Relaxed structures from a DFT study of a vacancy of Be in BeO (P63mc)

They can include metastable forms and reference structures, such as a clean host or a free molecule. Learned potentials proposed many of the starting structures, and made any amorphous part.

A periodic cell (Be149O150, net moment 2 μB), relaxed in DD-r2SCAN (33.8% exact exchange):
299
Lattice="13.3467 0 0 -6.6734 11.5586 0 0 0 12.998" pbc="T T T"
Be 8.005 1.54 -0.001
Be 5.368 6.078 0.029
Be 2.668 6.164 0.002
Be 3.943 8.546 0.029
O 0 1.545 1.638
O 2.673 1.546 1.638
O 5.339 1.541 1.638
O 8.006 1.54 1.638
O 10.672 1.546 1.641
O 9.344 3.847 1.641
O -1.334 3.854 1.638
O 1.337 3.855 1.637
O 4.006 3.853 1.636
O 6.674 3.851 1.639
O -2.667 6.163 1.638
O 0.003 6.166 1.637
O 2.673 6.167 1.638
O 5.342 6.159 1.639
O 8.015 6.151 1.647
O -3.996 8.475 1.643
O -1.329 8.478 1.638
O 1.335 8.478 1.636
O 4.001 8.482 1.639
O -5.337 10.797 1.643
O -2.67 10.788 1.638
O -0.001 10.789 1.638
O 2.667 10.791 1.639
O 5.33 10.802 1.647
O 6.673 8.477 1.831
Be 1.34 0.78 2.16
Be 4.003 0.769 2.165
Be 6.672 0.77 2.167
Be 9.341 0.776 2.168
Be 12.006 0.786 2.164
Be 0 3.084 2.165
Be 2.668 3.08 2.166
Be 5.341 3.077 2.167
Be 8.011 3.079 2.168
Be 10.678 3.083 2.167
Be -1.334 5.394 2.165
Be 1.331 5.393 2.167
Be 3.994 5.38 2.172
Be 6.69 5.384 2.175
Be 9.353 5.382 2.164
Be -2.659 7.706 2.16
Be -0.003 7.706 2.166
Be 2.652 7.705 2.172
Be 5.263 7.662 2.186
Be 8.091 7.659 2.164
Be -4.004 10.018 2.161
Be -1.337 10.018 2.165
Be 1.331 10.022 2.167
Be 4.003 10.038 2.175
Be 6.674 10.114 2.164
O 1.335 0.773 3.803
O 4.004 0.771 3.804
O 6.673 0.771 3.804
O 9.342 0.772 3.805
O 12.011 0.774 3.805
O 0.001 3.084 3.804
O 2.67 3.084 3.804
O 5.338 3.082 3.804
O 8.008 3.082 3.805
O 10.678 3.083 3.806
O -1.333 5.395 3.804
O 1.336 5.395 3.803
O 4.005 5.394 3.803
O 6.673 5.392 3.807
O 9.345 5.392 3.805
O -2.668 7.706 3.803
O 0.001 7.706 3.804
O 2.669 7.707 3.803
O 5.335 7.704 3.8
O 8.009 7.704 3.799
O -4.004 10.018 3.804
O -1.335 10.018 3.804
O 1.334 10.018 3.804
O 4.002 10.019 3.807
O 6.672 10.02 3.799
Be 0.001 1.544 4.334
Be 2.67 1.541 4.333
Be 5.338 1.539 4.334
Be 8.007 1.541 4.335
Be 10.677 1.544 4.335
Be 4.004 3.848 4.335
Be 6.674 3.847 4.336
Be -1.334 3.854 4.334
Be 1.334 3.853 4.334
Be 9.344 3.852 4.335
Be -2.667 6.165 4.334
Be -0.001 6.165 4.334
Be 2.667 6.164 4.335
Be 5.34 6.154 4.341
Be 8.012 6.157 4.337
Be -3.996 8.481 4.335
Be -1.335 8.477 4.333
Be 1.33 8.479 4.335
Be 3.995 8.484 4.341
Be 6.678 8.479 4.345
Be -5.331 10.793 4.335
Be -2.669 10.789 4.333
Be -0.003 10.789 4.334
Be 2.665 10.792 4.336
Be 5.334 10.796 4.337
O 0 1.542 5.97
O 2.669 1.542 5.969
O 5.338 1.541 5.97
O 8.007 1.541 5.97
O 10.677 1.542 5.97
O -1.334 3.854 5.97
O 1.335 3.854 5.97
O 4.004 3.853 5.969
O 6.673 3.852 5.969
O 9.342 3.853 5.97
O -2.669 6.165 5.97
O 0 6.165 5.97
O 2.669 6.165 5.968
O 5.339 6.165 5.969
O 8.008 6.165 5.968
O -4.005 8.476 5.968
O -1.335 8.476 5.969
O 1.334 8.477 5.969
O 4.004 8.477 5.969
O 6.673 8.477 5.967
O -5.34 10.788 5.968
O -2.67 10.788 5.969
O -0.001 10.788 5.97
O 2.668 10.789 5.969
O 5.339 10.789 5.968
Be 1.334 0.771 6.502
Be 4.003 0.77 6.501
Be 6.672 0.77 6.5
Be 9.342 0.772 6.501
Be 12.012 0.773 6.502
Be -0.001 3.082 6.501
Be 2.668 3.081 6.5
Be 5.338 3.08 6.5
Be 8.009 3.082 6.501
Be 10.678 3.083 6.501
Be -1.335 5.394 6.501
Be 1.333 5.393 6.5
Be 4.002 5.392 6.499
Be 6.676 5.392 6.5
Be 9.345 5.394 6.502
Be -2.67 7.705 6.502
Be -0.002 7.706 6.5
Be 2.666 7.706 6.499
Be 5.34 7.707 6.502
Be 8.011 7.705 6.504
Be -4.005 10.018 6.503
Be -1.337 10.017 6.501
Be 1.333 10.019 6.5
Be 4.003 10.022 6.5
Be 6.674 10.021 6.504
O 1.334 0.771 8.135
O 4.003 0.77 8.136
O 6.672 0.77 8.136
O 9.341 0.771 8.135
O 12.012 0.772 8.134
O 0 3.083 8.136
O 2.669 3.082 8.136
O 5.338 3.081 8.135
O 8.007 3.082 8.135
O 10.678 3.083 8.135
O -1.334 5.395 8.136
O 1.335 5.395 8.136
O 4.002 5.393 8.133
O 6.673 5.392 8.131
O 9.343 5.394 8.134
O -2.67 7.705 8.135
O -0.001 7.706 8.136
O 2.667 7.706 8.133
O 5.339 7.707 8.136
O 8.007 7.706 8.134
O -4.005 10.017 8.134
O -1.336 10.017 8.136
O 1.333 10.018 8.135
O 4.001 10.019 8.131
O 6.672 10.017 8.134
Be 0 1.54 8.669
Be 2.667 1.539 8.668
Be 5.336 1.539 8.666
Be 8.007 1.541 8.665
Be 10.678 1.542 8.667
Be 4.003 3.85 8.664
Be -1.335 3.853 8.667
Be 1.334 3.852 8.666
Be 6.674 3.851 8.665
Be 9.343 3.854 8.667
Be -2.671 6.166 8.669
Be -0.002 6.165 8.666
Be 2.668 6.164 8.662
Be 5.341 6.158 8.651
Be 8.01 6.166 8.673
Be -4.006 8.476 8.677
Be -1.338 8.476 8.668
Be 1.331 8.478 8.664
Be 3.999 8.482 8.651
Be 6.684 8.483 8.675
Be -5.34 10.787 8.677
Be -2.673 10.786 8.669
Be -0.003 10.788 8.666
Be 2.668 10.79 8.665
Be 5.341 10.789 8.673
O -0.001 1.542 10.303
O 2.67 1.543 10.301
O 5.337 1.541 10.302
O 8.005 1.54 10.301
O 10.674 1.543 10.3
O 6.672 3.849 10.301
O 9.342 3.849 10.3
O -1.335 3.853 10.302
O 1.336 3.855 10.302
O 4.005 3.854 10.302
O -2.67 6.164 10.303
O 0.002 6.165 10.302
O 2.672 6.167 10.302
O 5.339 6.161 10.289
O 8.005 6.154 10.296
O -4.003 8.478 10.3
O -1.333 8.476 10.301
O 1.335 8.477 10.302
O 4.001 8.479 10.289
O 6.671 8.475 10.31
O -5.337 10.789 10.3
O -2.67 10.788 10.302
O -0.002 10.788 10.302
O 2.665 10.789 10.301
O 5.327 10.792 10.296
Be 5.353 7.715 10.731
Be 1.332 0.764 10.839
Be 4 0.767 10.832
Be 6.671 0.77 10.83
Be 9.342 0.774 10.829
Be 12.01 0.769 10.837
Be -0.001 3.081 10.832
Be 2.668 3.079 10.83
Be 5.34 3.079 10.83
Be 8.01 3.081 10.829
Be 10.677 3.082 10.832
Be -1.337 5.395 10.832
Be 1.333 5.394 10.83
Be 4.006 5.391 10.82
Be 6.684 5.391 10.826
Be 9.34 5.394 10.837
Be -2.677 7.708 10.839
Be -0.004 7.707 10.83
Be 2.667 7.709 10.82
Be -4.013 10.013 10.838
Be -1.34 10.017 10.832
Be 1.332 10.021 10.83
Be 4.006 10.029 10.826
Be 8.005 7.705 10.897
Be 6.67 10.016 10.897
O 5.176 7.612 12.404
O 1.343 0.789 12.47
O 4.004 0.77 12.469
O 6.671 0.77 12.469
O 9.337 0.775 12.468
O 11.996 0.797 12.47
O 0.003 3.089 12.469
O 2.673 3.088 12.468
O 5.339 3.079 12.47
O 8.009 3.076 12.468
O 10.678 3.083 12.469
O -1.328 5.394 12.469
O 1.342 5.399 12.469
O 4.012 5.398 12.468
O 6.676 5.378 12.469
O 9.357 5.367 12.47
O 8.086 7.633 12.457
O -2.65 7.704 12.47
O 0.007 7.707 12.468
O 2.676 7.712 12.468
O -4.008 10.016 12.468
O -1.335 10.018 12.469
O 1.332 10.02 12.47
O 3.991 10.028 12.469
O 6.649 10.122 12.457
Be 0 1.54 12.99
Be 2.667 1.538 12.994
Be 5.336 1.535 12.996
Be 10.676 1.548 12.996
Be 4.004 3.839 12.996
Be 6.683 3.84 12.996
Be 9.348 3.849 12.996
Be -1.334 3.854 12.995
Be 1.335 3.853 12.996
Be -2.671 6.166 12.99
Be -0.001 6.166 12.996
Be 8.025 6.186 12.983
Be -4.047 8.458 12.978
Be -1.339 8.476 12.994
Be 1.322 8.484 12.996
Be -5.376 10.761 12.978
Be -2.684 10.78 12.993
Be -0.007 10.789 12.996
Be 2.662 10.804 12.996
Be 5.365 10.792 12.983

A periodic cell (Be149O150, charge -1, net moment 1 μB), relaxed in DD-r2SCAN (33.8% exact exchange):
299
Lattice="13.3467 0 0 -6.6734 11.5586 0 0 0 12.998" pbc="T T T"
O -0.001 1.543 1.639
O 2.674 1.545 1.641
O 5.34 1.54 1.639
O 8.006 1.54 1.639
O 10.671 1.545 1.641
O 4.003 3.846 1.641
O 6.673 3.85 1.639
O 9.343 3.846 1.641
O -1.336 3.853 1.638
O 1.334 3.853 1.638
O -2.668 6.164 1.639
O -0.001 6.165 1.638
O 2.667 6.164 1.639
O 5.332 6.152 1.645
O 8.013 6.152 1.645
O -3.991 8.478 1.645
O -1.329 8.479 1.641
O 1.328 8.479 1.641
O 3.99 8.478 1.645
O -5.332 10.799 1.645
O -2.667 10.79 1.639
O -0.001 10.79 1.639
O 2.666 10.79 1.639
O 5.33 10.799 1.645
O 6.673 8.476 1.827
Be 1.34 0.778 2.159
Be 4.005 0.77 2.163
Be 6.673 0.771 2.165
Be 9.341 0.77 2.163
Be 12.005 0.778 2.159
Be -0.001 3.082 2.162
Be 2.67 3.082 2.165
Be 5.339 3.081 2.163
Be 8.006 3.081 2.163
Be 10.676 3.082 2.165
Be -1.336 5.394 2.162
Be 1.334 5.394 2.162
Be 4 5.385 2.159
Be 6.673 5.392 2.158
Be 9.346 5.385 2.159
Be -2.66 7.707 2.159
Be -0.001 7.707 2.165
Be 2.659 7.707 2.159
Be 5.259 7.66 2.152
Be 8.086 7.66 2.152
Be -4.003 10.018 2.158
Be -1.335 10.019 2.163
Be 1.334 10.019 2.163
Be 4.002 10.018 2.158
Be 6.673 10.108 2.152
O 1.335 0.773 3.804
O 4.004 0.771 3.805
O 6.673 0.771 3.805
O 9.341 0.771 3.805
O 12.011 0.773 3.804
O -0.001 3.083 3.804
O 2.668 3.083 3.806
O 5.338 3.082 3.805
O 8.007 3.082 3.805
O 10.677 3.083 3.806
O -1.335 5.394 3.804
O 1.333 5.394 3.804
O 4.002 5.392 3.804
O 6.673 5.392 3.805
O 9.344 5.392 3.804
O -2.668 7.705 3.804
O -0.001 7.705 3.806
O 2.666 7.705 3.804
O 5.336 7.705 3.796
O 8.009 7.705 3.796
O -4.003 10.018 3.805
O -1.335 10.018 3.805
O 1.333 10.018 3.805
O 4.002 10.018 3.805
O 6.673 10.02 3.796
Be -0.001 1.542 4.332
Be 2.669 1.542 4.333
Be 5.338 1.541 4.333
Be 8.007 1.541 4.333
Be 10.676 1.542 4.333
Be -1.335 3.853 4.332
Be 1.333 3.853 4.332
Be 4.003 3.852 4.333
Be 6.673 3.852 4.332
Be 9.342 3.852 4.333
Be -2.669 6.164 4.332
Be -0.001 6.164 4.332
Be 2.668 6.164 4.332
Be 5.338 6.158 4.332
Be 8.007 6.158 4.332
Be -3.999 8.48 4.332
Be -1.335 8.476 4.333
Be 1.333 8.476 4.333
Be 3.998 8.48 4.332
Be 6.673 8.476 4.339
Be -5.334 10.791 4.332
Be -2.669 10.789 4.332
Be -0.001 10.788 4.333
Be 2.668 10.789 4.332
Be 5.332 10.791 4.332
O -0.001 1.542 5.969
O 2.669 1.541 5.969
O 5.338 1.541 5.97
O 8.007 1.541 5.97
O 10.676 1.541 5.969
O -1.335 3.853 5.97
O 1.334 3.853 5.97
O 4.003 3.853 5.969
O 6.673 3.853 5.969
O 9.342 3.853 5.969
O -2.67 6.164 5.969
O -0.001 6.164 5.97
O 2.668 6.164 5.969
O 5.338 6.166 5.967
O 8.007 6.166 5.967
O -4.006 8.476 5.967
O -1.335 8.477 5.969
O 1.334 8.477 5.969
O 4.004 8.476 5.967
O 6.673 8.476 5.964
O -5.34 10.788 5.967
O -2.67 10.788 5.969
O -0.001 10.788 5.97
O 2.668 10.788 5.969
O 5.339 10.788 5.967
Be 1.333 0.77 6.502
Be 4.003 0.77 6.501
Be 6.673 0.771 6.5
Be 9.342 0.77 6.501
Be 12.012 0.77 6.502
Be -0.001 3.082 6.502
Be 2.669 3.082 6.501
Be 5.338 3.083 6.501
Be 8.007 3.083 6.501
Be 10.677 3.082 6.501
Be -1.336 5.394 6.502
Be 1.335 5.394 6.502
Be 4.004 5.395 6.502
Be 6.673 5.395 6.503
Be 9.341 5.395 6.502
Be -2.671 7.706 6.502
Be -0.001 7.706 6.501
Be 2.67 7.706 6.502
Be 5.339 7.706 6.508
Be 8.006 7.706 6.508
Be -4.006 10.017 6.503
Be -1.336 10.017 6.501
Be 1.335 10.017 6.501
Be 4.004 10.017 6.503
Be 6.673 10.016 6.508
O 1.334 0.772 8.133
O 4.004 0.771 8.134
O 6.673 0.771 8.135
O 9.342 0.771 8.134
O 12.012 0.772 8.133
O -0.001 3.083 8.136
O 2.668 3.083 8.134
O 5.338 3.082 8.134
O 8.007 3.082 8.134
O 10.677 3.083 8.134
O -1.335 5.394 8.136
O 1.334 5.394 8.136
O 4.002 5.394 8.133
O 6.673 5.393 8.131
O 9.343 5.394 8.133
O -2.669 7.705 8.133
O -0.001 7.705 8.134
O 2.668 7.705 8.133
O 5.339 7.707 8.135
O 8.006 7.707 8.135
O -4.004 10.018 8.131
O -1.335 10.018 8.134
O 1.334 10.018 8.134
O 4.002 10.018 8.131
O 6.673 10.016 8.135
Be -0.001 1.538 8.671
Be 2.667 1.54 8.669
Be 5.337 1.542 8.667
Be 8.008 1.542 8.667
Be 10.678 1.54 8.669
Be -1.336 3.853 8.668
Be 1.334 3.853 8.668
Be 4.004 3.855 8.669
Be 6.673 3.856 8.669
Be 9.342 3.855 8.669
Be -2.673 6.166 8.671
Be -0.001 6.165 8.668
Be 2.672 6.166 8.671
Be 5.34 6.169 8.679
Be 8.005 6.169 8.679
Be -4.009 8.476 8.679
Be -1.337 8.476 8.669
Be 1.336 8.476 8.669
Be 4.008 8.476 8.679
Be 6.673 8.476 8.703
Be -5.342 10.784 8.679
Be -2.673 10.786 8.669
Be -0.001 10.787 8.667
Be 2.672 10.786 8.669
Be 5.341 10.784 8.679
O -0.001 1.542 10.302
O 2.672 1.543 10.299
O 5.339 1.541 10.3
O 8.006 1.541 10.3
O 10.674 1.543 10.299
O 4.003 3.849 10.299
O 6.673 3.847 10.3
O 9.342 3.849 10.299
O -1.336 3.853 10.302
O 1.334 3.853 10.302
O -2.67 6.164 10.302
O -0.001 6.165 10.302
O 2.668 6.164 10.302
O 5.339 6.153 10.294
O 8.006 6.153 10.294
O -3.996 8.483 10.294
O -1.332 8.478 10.299
O 1.331 8.478 10.299
O 3.994 8.483 10.294
O 6.673 8.476 10.319
O -5.329 10.793 10.294
O -2.665 10.791 10.3
O -0.001 10.789 10.3
O 2.663 10.791 10.3
O 5.328 10.793 10.294
Be 1.334 0.762 10.84
Be 4.002 0.769 10.832
Be 6.673 0.771 10.831
Be 9.343 0.769 10.832
Be 12.011 0.762 10.84
Be -0.001 3.079 10.834
Be 2.671 3.081 10.833
Be 5.339 3.084 10.832
Be 8.007 3.084 10.832
Be 10.675 3.081 10.833
Be -1.338 5.396 10.834
Be 1.337 5.396 10.834
Be 4.011 5.398 10.84
Be 6.673 5.402 10.836
Be 9.334 5.398 10.84
Be -2.678 7.711 10.84
Be -0.001 7.708 10.833
Be 2.676 7.711 10.84
Be -4.012 10.014 10.836
Be -1.337 10.017 10.832
Be 1.336 10.017 10.832
Be 4.01 10.014 10.836
Be 5.349 7.712 10.905
Be 7.996 7.712 10.905
Be 6.673 10.005 10.905
O 5.211 7.632 12.45
O 8.134 7.632 12.45
O 6.673 10.164 12.45
O 1.352 0.801 12.47
O 4.008 0.773 12.469
O 6.673 0.771 12.468
O 9.337 0.773 12.469
O 11.993 0.801 12.47
O -0.001 3.087 12.469
O 2.669 3.082 12.469
O 5.339 3.077 12.469
O 8.006 3.077 12.469
O 10.676 3.082 12.469
O -1.331 5.392 12.469
O 1.33 5.392 12.469
O 3.986 5.364 12.47
O 6.673 5.384 12.467
O 9.359 5.364 12.47
O -2.635 7.706 12.47
O -0.001 7.707 12.469
O 2.634 7.706 12.47
O -3.996 10.022 12.467
O -1.331 10.021 12.469
O 1.33 10.021 12.469
O 3.995 10.022 12.467
Be -0.001 1.535 12.987
Be 2.67 1.543 12.994
Be 5.338 1.541 12.995
Be 8.007 1.541 12.995
Be 10.676 1.543 12.994
Be -1.336 3.852 12.993
Be 1.335 3.852 12.993
Be 4.002 3.851 12.994
Be 6.673 3.862 12.991
Be 9.343 3.851 12.994
Be -2.675 6.168 12.987
Be -0.001 6.166 12.993
Be 2.674 6.168 12.987
Be 5.337 6.197 12.973
Be 8.008 6.197 12.973
Be -4.032 8.46 12.973
Be -1.333 8.476 12.994
Be 1.331 8.476 12.994
Be 4.031 8.46 12.973
Be -5.368 10.773 12.973
Be -2.678 10.784 12.991
Be -0.001 10.789 12.995
Be 2.677 10.784 12.991
Be 5.366 10.773 12.973

A periodic cell (Be149O150, charge -2), relaxed in DD-r2SCAN (33.8% exact exchange):
299
Lattice="13.3467 0 0 -6.6734 11.5586 0 0 0 12.998" pbc="T T T"
O -0.001 1.543 1.642
O 2.673 1.547 1.64
O 5.34 1.542 1.638
O 8.006 1.542 1.638
O 10.672 1.547 1.64
O -1.335 3.854 1.639
O 1.334 3.854 1.639
O 4.004 3.852 1.64
O 6.673 3.851 1.638
O 9.341 3.852 1.64
O -2.669 6.164 1.639
O -0.001 6.165 1.638
O 2.667 6.164 1.639
O 5.336 6.158 1.64
O 8.01 6.158 1.64
O -4.003 8.475 1.642
O -1.334 8.476 1.639
O 1.333 8.476 1.639
O 4.002 8.475 1.642
O -2.663 10.789 1.64
O -0.001 10.789 1.64
O 2.662 10.789 1.64
O 6.673 8.45 1.669
O -5.317 10.801 1.669
O 5.315 10.801 1.669
Be 6.673 10.018 2.121
Be 1.336 0.764 2.165
Be 4.001 0.769 2.162
Be 6.673 0.771 2.164
Be 9.345 0.769 2.162
Be 12.01 0.764 2.165
Be -0.001 3.076 2.162
Be 2.669 3.08 2.163
Be 5.338 3.082 2.164
Be 8.007 3.082 2.164
Be 10.676 3.08 2.163
Be -1.336 5.393 2.164
Be 1.335 5.393 2.164
Be 4.006 5.395 2.163
Be 6.673 5.397 2.162
Be 9.34 5.395 2.163
Be -2.676 7.709 2.162
Be -0.001 7.707 2.164
Be 2.674 7.709 2.162
Be 5.344 7.707 2.165
Be 8.001 7.707 2.165
Be -4.009 10.022 2.165
Be -1.337 10.019 2.163
Be 1.336 10.019 2.163
Be 4.008 10.022 2.165
O 1.335 0.777 3.809
O 4.005 0.772 3.803
O 6.673 0.771 3.804
O 9.34 0.772 3.803
O 12.01 0.777 3.809
O -0.001 3.086 3.803
O 2.669 3.084 3.804
O 5.338 3.082 3.804
O 8.007 3.082 3.804
O 10.676 3.084 3.803
O -1.335 5.395 3.803
O 1.333 5.394 3.803
O 4.002 5.393 3.804
O 6.673 5.392 3.803
O 9.344 5.393 3.803
O -2.667 7.704 3.803
O -0.001 7.705 3.803
O 2.665 7.704 3.803
O 5.333 7.702 3.809
O 8.012 7.702 3.809
O -3.999 10.016 3.809
O -1.333 10.017 3.803
O 1.332 10.017 3.803
O 3.997 10.016 3.809
O 6.673 10.018 3.801
Be -0.001 1.54 4.334
Be 2.667 1.54 4.334
Be 5.336 1.54 4.334
Be 8.009 1.54 4.334
Be 10.679 1.54 4.334
Be -1.335 3.852 4.333
Be 1.333 3.852 4.333
Be 4.002 3.853 4.333
Be 6.673 3.855 4.334
Be 9.343 3.853 4.333
Be -2.671 6.166 4.333
Be -0.001 6.165 4.333
Be 2.669 6.166 4.333
Be 5.338 6.167 4.334
Be 8.007 6.167 4.334
Be -4.006 8.477 4.334
Be -1.337 8.476 4.333
Be 1.335 8.476 4.333
Be 4.004 8.477 4.334
Be 6.673 8.483 4.33
Be -5.345 10.785 4.33
Be -2.672 10.787 4.334
Be -0.001 10.787 4.333
Be 2.671 10.787 4.334
Be 5.344 10.785 4.33
O -0.001 1.546 5.963
O 2.673 1.544 5.966
O 5.339 1.542 5.97
O 8.006 1.542 5.97
O 10.673 1.544 5.966
O -1.336 3.854 5.968
O 1.334 3.854 5.968
O 4.004 3.853 5.968
O 6.673 3.852 5.97
O 9.341 3.853 5.968
O -2.669 6.164 5.968
O -0.001 6.165 5.968
O 2.668 6.164 5.968
O 5.338 6.16 5.966
O 8.007 6.16 5.966
O -4 8.474 5.963
O -1.334 8.476 5.968
O 1.333 8.476 5.968
O 3.999 8.474 5.963
O 6.673 8.476 5.965
O -5.339 10.788 5.965
O -2.666 10.79 5.966
O -0.001 10.789 5.968
O 2.664 10.79 5.966
O 5.337 10.788 5.965
Be 1.332 0.767 6.506
Be 4 0.769 6.506
Be 6.673 0.77 6.503
Be 9.345 0.769 6.506
Be 12.014 0.767 6.506
Be -0.001 3.078 6.503
Be 2.669 3.08 6.503
Be 5.338 3.083 6.503
Be 8.008 3.083 6.503
Be 10.677 3.08 6.503
Be -1.337 5.393 6.501
Be 1.335 5.393 6.501
Be 4.006 5.396 6.503
Be 6.673 5.398 6.506
Be 9.34 5.396 6.503
Be -2.674 7.708 6.503
Be -0.001 7.707 6.501
Be 2.672 7.708 6.503
Be 5.34 7.71 6.506
Be 8.005 7.71 6.506
Be -4.009 10.017 6.506
Be -1.338 10.019 6.503
Be 1.336 10.019 6.503
Be 4.008 10.017 6.506
Be 6.673 10.018 6.528
O 1.333 0.788 8.117
O 4.004 0.771 8.136
O 6.673 0.77 8.136
O 9.342 0.771 8.136
O 12.012 0.788 8.117
O -0.001 3.091 8.133
O 2.669 3.087 8.132
O 5.338 3.083 8.136
O 8.008 3.083 8.136
O 10.676 3.087 8.132
O -1.334 5.395 8.134
O 1.333 5.395 8.134
O 3.999 5.391 8.132
O 6.673 5.394 8.136
O 9.346 5.391 8.132
O -2.663 7.702 8.133
O -0.001 7.704 8.134
O 2.661 7.702 8.133
O 5.323 7.698 8.117
O 8.023 7.698 8.117
O -3.99 10.008 8.117
O -1.331 10.015 8.132
O 1.33 10.015 8.132
O 3.989 10.008 8.117
O 6.673 10.018 8.14
Be -0.001 1.53 8.67
Be 2.657 1.535 8.678
Be 5.334 1.539 8.67
Be 8.012 1.539 8.67
Be 10.688 1.535 8.678
Be -1.334 3.85 8.668
Be 1.333 3.85 8.668
Be 4 3.855 8.669
Be 6.673 3.858 8.67
Be 9.345 3.855 8.669
Be -2.672 6.167 8.668
Be -0.001 6.165 8.666
Be 2.67 6.167 8.668
Be 5.338 6.178 8.678
Be 8.008 6.178 8.678
Be -4.014 8.482 8.67
Be -1.338 8.477 8.668
Be 1.337 8.477 8.668
Be 4.013 8.482 8.67
Be 6.673 8.486 8.726
Be -5.347 10.783 8.726
Be -2.681 10.781 8.678
Be -0.001 10.785 8.669
Be 2.68 10.781 8.678
Be 5.346 10.783 8.726
O 6.673 8.305 10.249
O -5.191 10.874 10.249
O 5.19 10.874 10.249
O 5.343 1.544 10.303
O 8.002 1.544 10.303
O -0.001 1.55 10.295
O 2.688 1.576 10.303
O 10.657 1.576 10.303
O 6.673 3.847 10.303
O -1.334 3.859 10.302
O 1.333 3.859 10.302
O 4.002 3.854 10.303
O 9.343 3.854 10.303
O 5.318 6.131 10.303
O 8.027 6.131 10.303
O -2.665 6.163 10.302
O -0.001 6.165 10.302
O 2.663 6.163 10.302
O -3.997 8.472 10.295
O -1.331 8.473 10.302
O 1.33 8.473 10.302
O 3.995 8.472 10.295
O -2.63 10.788 10.303
O -0.001 10.787 10.303
O 2.629 10.788 10.303
Be 1.328 0.724 10.818
Be 12.018 0.724 10.819
Be 3.994 0.765 10.823
Be 6.673 0.769 10.829
Be 9.352 0.765 10.823
Be -0.001 3.067 10.828
Be 2.67 3.081 10.831
Be 5.337 3.083 10.829
Be 8.009 3.083 10.829
Be 10.676 3.081 10.831
Be -1.336 5.394 10.83
Be 1.335 5.394 10.83
Be 4.005 5.394 10.831
Be 6.673 5.405 10.823
Be 9.341 5.394 10.831
Be -2.684 7.714 10.828
Be -0.001 7.707 10.83
Be 2.682 7.714 10.828
Be 5.375 7.735 10.819
Be 7.97 7.735 10.819
Be -4.048 10.036 10.819
Be -1.336 10.019 10.831
Be 1.335 10.019 10.831
Be 4.047 10.036 10.819
O 1.336 0.779 12.474
O 4.005 0.771 12.47
O 6.673 0.77 12.47
O 9.341 0.771 12.47
O 12.009 0.779 12.474
O -0.001 3.086 12.471
O 2.669 3.088 12.474
O 5.338 3.083 12.47
O 8.008 3.083 12.47
O 10.676 3.087 12.474
O -1.334 5.395 12.471
O 1.332 5.395 12.471
O 3.999 5.391 12.474
O 6.673 5.392 12.47
O 9.346 5.391 12.474
O -2.667 7.704 12.471
O -0.001 7.704 12.471
O 2.666 7.704 12.471
O 5.332 7.7 12.474
O 8.014 7.7 12.474
O -3.996 10.015 12.474
O -1.331 10.015 12.474
O 1.329 10.015 12.474
O 3.995 10.015 12.474
O 6.673 10.018 12.65
Be -0.001 1.524 12.986
Be 2.658 1.533 12.989
Be 5.334 1.539 12.993
Be 8.012 1.539 12.993
Be 10.688 1.533 12.989
Be -1.334 3.849 12.994
Be 1.332 3.849 12.994
Be 4.001 3.854 12.996
Be 6.673 3.858 12.993
Be 9.344 3.854 12.996
Be -2.672 6.168 12.994
Be -0.001 6.165 12.995
Be 2.671 6.168 12.994
Be 5.34 6.178 12.989
Be 8.006 6.178 12.989
Be -4.02 8.485 12.986
Be -1.339 8.477 12.994
Be 1.338 8.477 12.994
Be 4.018 8.485 12.986
Be 6.673 8.519 12.965
Be -5.376 10.767 12.965
Be -2.683 10.783 12.989
Be -0.001 10.786 12.996
Be 2.681 10.783 12.989
Be 5.375 10.767 12.965
